Relaxed structures from a DFT study of an N dangling bond (backed by three Ga) near the interface of SiO2 on the polar faces of Al0.25Ga0.75N

They can include metastable forms and reference structures, such as a clean host or a free molecule. Learned potentials proposed many of the starting structures, and made any amorphous part.

A periodic cell (Al40Ga118H11N150O146Si66, charge -1), relaxed in HSE06:
531
Lattice="11.0371 11.4701 0 -11.9201 11.4701 0 0.8757 -0.6175 24.9292" pbc="T T T"
N -2.981 7.177 0.498
N -9.177 8.835 0.462
N 2.304 8.837 0.462
N -3.422 18.647 0.497
N -6.852 11.052 0.602
N 4.626 11.062 0.605
N -2.077 4.157 0.699
N 3.296 5.714 0.725
N 0.166 6.442 0.721
N -6.053 7.929 0.702
N 5.423 7.929 0.703
N -2.51 15.626 0.702
N 2.856 17.184 0.734
N -0.276 17.914 0.726
N -5.675 16.366 0.759
N 5.799 16.36 0.758
N 1.026 3.389 0.864
N -0.719 9.562 0.855
N -3.695 10.32 0.856
N 7.785 10.317 0.861
N -10.054 11.873 0.893
N 1.444 11.881 0.88
N -1.545 12.604 0.944
N -4.687 13.37 0.876
N 6.783 13.372 0.884
N 0.597 14.861 0.864
N -1.162 21.03 0.858
N -1.108 1.133 0.95
N 3.694 14.161 0.968
Ga -1.179 7.709 1.241
Ga -7.383 9.306 1.231
Ga 4.096 9.293 1.227
N -7.793 14.15 1.187
Ga -1.627 19.18 1.242
Ga -3.447 5.407 1.26
Ga 1.932 7.019 1.277
Ga -4.258 8.514 1.315
Ga 7.22 8.504 1.313
Al -10.423 10.065 1.3
Al 1.057 10.059 1.29
Ga 3.306 12.314 1.326
Ga -8.167 12.359 1.295
Ga -3.896 16.871 1.256
Ga 1.483 18.505 1.28
Ga -2.464 2.393 1.418
Ga 2.817 3.934 1.411
Ga -0.316 4.692 1.351
Al 5.016 6.158 1.384
Al -1.992 10.855 1.441
Al 9.49 10.853 1.446
Ga -5.135 11.561 1.361
Ga 6.355 11.551 1.363
Ga -2.914 13.862 1.418
Ga 2.349 15.442 1.438
Ga -0.765 16.166 1.352
Al 4.58 17.643 1.386
Al 0.598 1.654 1.478
Al 0.153 13.122 1.467
Ga -6.051 14.622 1.479
Ga 5.469 14.638 1.512
N -3.447 5.451 3.249
N -1.204 7.721 3.22
N -7.369 9.21 3.23
N 4.108 9.229 3.229
N 1.104 9.986 3.209
N -3.877 16.926 3.248
N -1.646 19.188 3.221
N 0.654 21.438 3.215
N 0.623 1.642 3.34
N -0.322 4.695 3.296
N 5.005 6.22 3.286
N 1.969 7.025 3.264
N -4.317 8.481 3.264
N 7.16 8.484 3.263
N -2.031 10.793 3.315
N 9.443 10.792 3.32
N -5.143 11.554 3.312
N 6.333 11.558 3.312
N -8.205 12.265 3.316
N 3.288 12.325 3.297
N 0.191 13.114 3.33
N -0.747 16.16 3.296
N 4.566 17.684 3.286
N 1.532 18.479 3.266
N 2.767 4.034 3.386
N -2.935 13.873 3.36
N 8.53 13.876 3.361
N -5.965 14.685 3.431
N 5.468 14.675 3.423
N 2.368 15.467 3.371
Ga -7.8 14.124 3.799
Ga 1.029 3.444 3.949
Ga -2.09 4.212 3.929
Al 3.256 5.752 3.913
Ga 0.168 6.481 3.875
Ga -2.964 7.222 3.895
Al -6.053 7.984 3.868
Al 5.423 7.983 3.865
Al 2.385 8.761 3.885
Ga -0.695 9.5 3.861
Ga -3.819 10.275 3.914
Ga 7.66 10.271 3.916
Ga -6.906 11.01 3.924
Ga 4.575 11.018 3.922
Ga -9.968 11.789 3.881
Ga 1.511 11.798 3.879
Ga -1.593 12.593 3.928
Ga 9.884 12.594 3.93
Ga 0.589 14.907 3.949
Ga -2.531 15.68 3.925
Al -5.595 16.442 3.918
Al 5.879 16.445 3.925
Al 2.822 17.219 3.914
Ga -0.276 17.952 3.877
Ga -3.407 18.691 3.895
Al 1.945 20.226 3.887
Ga -1.138 20.967 3.865
Ga -4.709 13.346 3.968
Ga 6.769 13.342 3.973
Ga 3.681 14.125 3.951
N 3.235 5.766 5.821
N -2.955 7.245 5.85
N -6.061 8.022 5.782
N 5.416 8.03 5.779
N 2.404 8.741 5.815
N -0.703 9.511 5.811
N -9.991 11.805 5.833
N 1.498 11.811 5.826
N -7.806 14.118 5.827
N 5.883 16.442 5.822
N -5.592 16.452 5.819
N 2.792 17.225 5.818
N 1.963 20.205 5.817
N -1.148 20.979 5.815
N 0.986 3.443 5.885
N -2.041 4.216 5.877
N 0.186 6.453 5.853
N -3.852 10.305 5.874
N 7.621 10.308 5.875
N -6.874 10.999 5.895
N 4.598 11.009 5.889
N -1.598 12.581 5.865
N 9.871 12.581 5.867
N -4.723 13.303 5.909
N 6.747 13.309 5.909
N 3.672 14.119 5.892
N 0.555 14.914 5.881
N -2.478 15.685 5.874
N -0.255 17.921 5.854
N -3.397 18.717 5.85
Ga 2.793 3.946 6.415
Al -0.295 4.696 6.45
Al 1.929 6.981 6.42
Al -7.334 9.252 6.447
Al 4.144 9.253 6.445
Ga 1.056 10.031 6.448
Ga -2.047 10.78 6.441
Ga 9.429 10.78 6.441
Ga -8.216 12.325 6.439
Ga -2.941 13.867 6.449
Ga -6.039 14.652 6.447
Al -0.738 16.166 6.449
Al 1.486 18.452 6.421
Ga 0.614 21.5 6.448
Ga 0.614 1.623 6.461
Ga -3.399 5.464 6.516
Ga 5.012 6.248 6.493
Ga -1.175 7.742 6.453
Ga -4.303 8.507 6.492
Ga 7.174 8.506 6.491
Al -5.153 11.555 6.477
Al 6.324 11.556 6.481
Ga 3.258 12.311 6.477
Ga 0.174 13.092 6.466
Ga 8.539 13.868 6.453
Ga 5.455 14.657 6.487
Ga 2.339 15.429 6.454
Ga -3.844 16.932 6.511
Ga 4.571 17.718 6.5
Ga -1.619 19.211 6.454
N -0.299 4.668 8.335
N 1.928 6.962 8.327
N -0.737 16.136 8.335
N 1.489 18.429 8.328
N 0.643 1.578 8.409
N 2.812 3.916 8.369
N -1.205 7.77 8.402
N -7.3 9.225 8.363
N 4.179 9.23 8.361
N 1.064 10.092 8.416
N -2.041 10.766 8.38
N 9.434 10.767 8.379
N -5.157 11.574 8.376
N 6.317 11.577 8.378
N -8.248 12.355 8.414
N 3.23 12.354 8.435
N 0.207 13.048 8.411
N -2.941 13.855 8.371
N 8.533 13.856 8.373
N -6.057 14.697 8.422
N 5.423 14.698 8.443
N 2.369 15.389 8.391
N -1.647 19.237 8.402
N 0.621 21.558 8.418
N -3.445 5.444 8.47
N 5.062 6.247 8.492
N -4.345 8.48 8.46
N 7.132 8.48 8.459
N -3.884 16.913 8.466
N 4.62 17.715 8.497
Ga 0.114 6.462 8.927
Ga 2.383 8.761 8.903
Al -7.803 14.146 8.916
Al 3.675 14.147 8.936
Ga -0.326 17.931 8.929
Ga 1.942 20.23 8.906
Ga 1.037 3.391 9.015
Ga -2.064 4.165 9.011
Ga 3.28 5.676 9.01
Ga -3.822 10.282 8.993
Ga 7.655 10.28 8.992
Ga -6.919 11.041 9.001
Ga 4.562 11.037 9.015
Al -9.966 11.841 9.013
Al 1.51 11.838 9.031
Ga -1.613 12.571 8.961
Ga 9.866 12.572 8.959
Ga -4.717 13.382 9.002
Ga 6.766 13.379 9.016
Ga 0.59 14.86 9.027
Ga -2.506 15.634 9.008
Ga 2.837 17.153 9.026
Ga -2.967 7.239 9.1
Al -6.055 8.007 9.148
Al 5.422 8.004 9.143
Ga -0.705 9.535 9.062
Al -5.602 16.416 9.12
Al 5.879 16.421 9.134
Ga -3.41 18.706 9.096
Ga -1.151 21.004 9.056
N 2.359 8.688 10.842
N -7.834 14.19 10.761
N 3.644 14.192 10.776
N 1.915 20.159 10.848
N -2.046 4.105 10.924
N 0.154 6.487 10.852
N -3.787 10.29 10.911
N 7.689 10.29 10.91
N -1.622 12.584 10.865
N 9.854 12.586 10.863
N -2.486 15.574 10.921
N -0.288 17.956 10.853
N 0.992 3.309 10.965
N 3.205 5.719 11
N -2.945 7.241 11.042
N -6.949 11.019 10.996
N 4.529 11.018 11.008
N -9.938 11.854 10.971
N 1.542 11.852 10.984
N -4.666 13.383 10.955
N 6.812 13.383 10.965
N 0.551 14.778 10.973
N 2.761 17.193 11.013
N -3.389 18.71 11.038
Al 1.878 6.949 11.143
N -6.136 8.078 11.139
N 5.342 8.076 11.138
N -0.657 9.576 11.063
N -5.606 16.398 11.088
N 5.872 16.4 11.098
N -1.106 21.045 11.056
Al 1.432 18.422 11.159
Ga -8.129 12.457 11.441
Al 0.545 1.541 11.532
Ga -0.279 4.671 11.508
Ga -10.321 10.049 11.507
Ga 1.168 10.044 11.537
Ga -2.05 10.831 11.525
Ga 9.427 10.833 11.521
Ga -5.13 11.584 11.504
Ga 6.35 11.583 11.511
Ga 3.349 12.459 11.459
Al 0.103 13.009 11.54
Al -2.901 13.837 11.534
Al 8.58 13.838 11.539
Ga -0.724 16.141 11.51
Ga 2.749 3.888 11.633
Ga -6.1 14.548 11.564
Ga 5.38 14.55 11.575
Ga 2.305 15.36 11.643
Ga -3.317 5.406 11.659
Ga -1.147 7.735 11.727
Ga -4.261 8.543 11.678
Ga 7.217 8.54 11.673
Al -7.536 9.335 11.66
Al 3.94 9.329 11.652
Ga -3.761 16.873 11.653
Ga -1.593 19.204 11.725
Ga 4.972 6.212 11.787
Ga 4.531 17.689 11.795
O -6.82 13.49 13.03
O 4.657 13.482 13.038
O 0.238 0.951 13.149
O -8.723 9.702 13.12
O 2.71 9.707 13.108
H 2.802 3.783 13.158
O -0.096 5.147 13.244
H -0.936 7.851 13.245
O -0.206 12.424 13.157
O -2.605 13.609 13.227
O 8.877 13.606 13.23
H 2.358 15.247 13.167
O -0.532 16.616 13.246
H -1.379 19.322 13.243
O -4.991 11.394 13.274
O 6.497 11.398 13.28
O -2.781 5.256 13.376
O -3.95 8.924 13.446
O 7.533 8.921 13.439
O -3.216 16.733 13.369
O 4.978 6.054 13.619
O 4.537 17.536 13.624
O -2.397 11.049 13.708
O 9.086 11.045 13.713
Si -1.622 12.558 13.932
Si 9.864 12.555 13.932
Si -3.979 10.418 14.025
Si 7.505 10.412 14.024
Si -1.391 5.238 14.181
Si -1.83 16.709 14.179
Si -6.694 13.757 14.638
Si 4.782 13.751 14.646
O 3.299 7.699 14.679
Si -8.441 9.272 14.705
Si 3.019 9.275 14.691
O 2.842 19.159 14.71
O -5.521 14.895 14.791
O 5.947 14.898 14.795
O 4.388 10.067 14.938
Si 4.158 6.351 14.972
O -7.064 10.037 14.98
Si 3.713 17.818 14.978
O -8.168 14.19 15.149
O -1.296 4.003 15.215
O 3.014 5.225 15.247
O -1.381 6.548 15.172
O 3.305 14.17 15.156
O -1.741 15.473 15.212
O 2.577 16.68 15.237
O -1.816 18.018 15.17
O -0.832 1.46 15.464
O 6.934 10.476 15.547
O -1.285 12.93 15.466
O -4.533 10.499 15.554
O -6.292 12.496 15.551
O 5.201 12.496 15.56
O 1.177 3.229 15.683
O 0.73 14.692 15.68
Si 2.708 3.745 15.827
O 1.879 9.544 15.809
O -9.589 9.563 15.813
Si 2.262 15.206 15.822
O -3.71 5.578 15.91
Si -6.075 10.937 15.879
Si 5.395 10.927 15.859
O -4.147 17.05 15.904
Si -0.39 2.947 15.995
Si -0.838 14.416 15.995
Si -4.776 15.538 16.083
Si 6.7 15.535 16.087
O -6.405 6.542 16.341
O 5.074 6.553 16.335
Si -2.518 6.659 16.295
Si -2.954 18.13 16.292
O -2.829 8.254 16.536
O 8.657 8.255 16.529
O -0.554 9.651 16.665
O -3.757 14.473 16.744
O 7.723 14.47 16.739
O -0.988 21.126 16.656
Si 0.977 9.388 17.163
O -5.962 15.726 17.173
O 5.519 15.717 17.184
Si 0.543 20.873 17.163
O 2.987 3.785 17.396
Si -2 9.383 17.369
Si 9.487 9.386 17.359
O -6.528 10.621 17.388
O 4.933 10.583 17.359
O 2.54 15.256 17.391
O -0.831 3.042 17.563
O 8.616 10.73 17.638
O -1.274 14.515 17.563
Si 5.611 5.752 17.675
O -1.995 6.169 17.747
O -2.866 10.727 17.656
Si 5.169 17.216 17.681
O -2.434 17.64 17.744
O 1.087 7.933 17.917
O 0.654 19.419 17.92
Si -2.381 2.955 18.073
Si -2.824 14.428 18.077
O 1.455 10.533 18.227
O -10.03 10.551 18.23
O -4.541 6.265 18.506
O 6.94 6.27 18.499
O 4.404 5.629 18.73
Si 2.697 16.077 18.75
O 3.96 17.095 18.734
Si 3.147 4.602 18.758
Si -3.027 5.767 18.928
O -1.593 8.901 18.863
Si 4.958 11.015 18.916
O 8.466 13.049 18.873
O -3.011 13.052 18.876
Si -3.468 17.241 18.927
O -2.029 20.379 18.855
O 1.846 5.539 18.977
Si -6.512 11.03 18.951
Si -3.421 11.505 18.989
Si 8.051 11.503 18.969
O 1.397 17.014 18.968
O -2.867 4.155 19.063
O 4.066 12.359 19.118
O -3.308 15.63 19.065
O -4.986 11.4 19.238
O 6.48 11.407 19.194
O -7.393 12.375 19.173
Si 1.398 7.062 19.279
Si 0.96 18.541 19.277
O 3.407 3.429 19.821
O -7.008 9.732 19.808
O 4.475 9.726 19.792
Si -10.215 11.097 19.76
Si 1.27 11.09 19.752
O 2.958 14.896 19.808
O 2.128 1.169 19.983
O 2.624 7.814 20.009
O 1.678 12.64 19.955
O 2.197 19.272 20.008
Si -8.315 13.328 20.129
Si 3.159 13.32 20.077
Si -1.496 9.831 20.196
Si 9.977 9.84 20.188
O -0.256 10.851 20.175
O 11.207 10.873 20.171
O -2.549 6.484 20.287
O 0.116 6.882 20.275
O -2.776 10.789 20.29
O 8.682 10.782 20.274
O -2.989 17.965 20.281
O -0.322 18.365 20.275
Si -8.191 9.098 20.725
Si 3.292 9.102 20.719
O -9.33 10.239 20.798
O 2.174 10.265 20.799
Si -1.274 7.116 21.064
Si -1.715 18.596 21.061
O -1.405 8.708 21.33
O -1.851 20.189 21.324
O 3.911 13.359 21.5
O -7.597 13.379 21.564
O 5.352 11.218 22.113
O -7.834 8.642 22.245
O 3.651 8.654 22.24
O -6.179 11.239 22.155
O -1.377 6.457 22.569
Si 4.808 12.633 22.607
O -1.817 17.935 22.565
Si -6.678 12.672 22.679
O 5.385 4.241 23.206
O -5.321 8.639 23.178
O 6.152 8.64 23.187
O 4.919 15.669 23.242
O 0.002 4.292 23.303
O 2.774 4.704 23.345
O 1.577 7.308 23.262
O -5.416 13.426 23.344
O -0.435 15.766 23.306
O 1.121 18.792 23.27
O -1.259 1.922 23.399
O -2.692 4.099 23.398
O -4.07 6.26 23.412
O 7.403 6.273 23.404
O -1.697 13.406 23.387
O 5.998 13.416 23.382
O -3.132 15.596 23.422
O 2.326 16.185 23.356
O 1.555 0.87 23.517
Ga 6.029 10.376 23.548
O 1.111 12.335 23.521
O 4.671 6.628 23.566
O -2.729 8.33 23.578
O 8.751 8.331 23.579
Si 2.725 8.37 23.564
Ga -5.462 10.38 23.553
O -1.139 10.354 23.647
O 10.343 10.352 23.65
O -3.711 10.898 23.575
O 7.772 10.905 23.594
O 4.25 18.084 23.562
Si 2.269 19.857 23.568
Ga 1.217 5.564 23.7
Si -2.515 6.746 23.689
O -9.434 9.877 23.68
O 2.039 9.859 23.683
O 3.687 12.137 23.744
Ga 6.583 15.191 23.739
Ga 0.764 17.05 23.701
Si -2.961 18.211 23.685
Si -1.261 3.465 23.814
O -7.791 12.167 23.814
Si -1.705 14.946 23.815
Ga -4.908 15.172 23.757
Ga -0.184 0.594 23.902
Si 4.223 5.075 23.857
Si -5.318 7.241 23.857
Si 6.151 7.235 23.857
Ga -0.639 12.069 23.896
Si 3.775 16.553 23.863
Si -2.611 9.856 24.018
Si 8.874 9.853 24.023
Si -9.189 11.428 24.072
Si 2.285 11.411 24.051
H 1.931 2.741 24.771
H 0.102 9.043 24.766
H -3.854 12.72 24.782
H 7.624 12.724 24.79
H 1.499 14.226 24.77
H -0.339 20.513 24.769
H 4.662 13.579 24.885
